Relaxed surfaces of MgZn3Te4 (I-42m)

Miller indices refer to the conventional cell with roughly a = 6.3 Å, c = 12.5 Å. A slab's termination, or an adsorbate's site, needn't be the most stable one. Unless it was free, the lattice is the bulk crystal's, which may come from another functional.

A (103) slab (6 Mg, 24 Te and 18 Zn atoms), relaxed in r2SCAN+rVV10 with the first 18 atoms held:
48
Lattice="11.5507 0 0 3.3066 11.9097 0 0 0 24.5801" pbc="T T F"
Mg 6.591 1.377 10.58
Mg 8.244 7.332 10.58
Te 9.947 5.197 11.015
Te 11.6 11.152 11.015
Zn 10.713 0.233 11.435
Zn 12.366 6.187 11.435
Te 2.499 4.175 11.793
Te 4.152 10.13 11.793
Zn 4.937 5.043 12.29
Zn 6.591 10.998 12.29
Te 6.579 3.042 12.787
Te 8.233 8.997 12.787
Zn 9.06 3.899 13.145
Zn 10.713 9.853 13.145
Te 10.622 1.803 13.566
Te 12.275 7.757 13.566
Mg 1.631 2.754 14
Mg 3.284 8.709 14
Te 3.133 3.365 7.36
Te 5.096 9.869 7.499
Mg 2.198 0.659 7.991
Te 7.316 2.609 8.172
Te 9.221 8.499 8.267
Zn 5.312 4.199 8.557
Zn 7.358 10.155 8.682
Te 11.35 1.587 9.247
Te 13.244 7.378 9.204
Zn 9.438 3.366 9.303
Zn 11.417 9.123 9.422
Zn 1.925 3.1 9.577
Zn 4.008 8.577 9.61
Te 5.624 6.354 10.059
Te 4.027 0.418 10.19
Te 4.954 6.536 14.411
Te 3.313 0.505 14.528
Zn 7.437 7.3 14.977
Zn 6.13 1.927 15.11
Zn 11.482 5.881 15.175
Zn 13.401 11.868 15.227
Te 10.825 11.539 15.253
Te 9.014 5.275 15.384
Mg 8.422 10.388 15.404
Zn 4.113 4.644 16.064
Zn 5.535 10.534 16.074
Te 1.561 4.271 16.3
Te 3.076 10.077 16.462
Te 7.168 8.829 17.137
Te 5.638 3.059 17.264
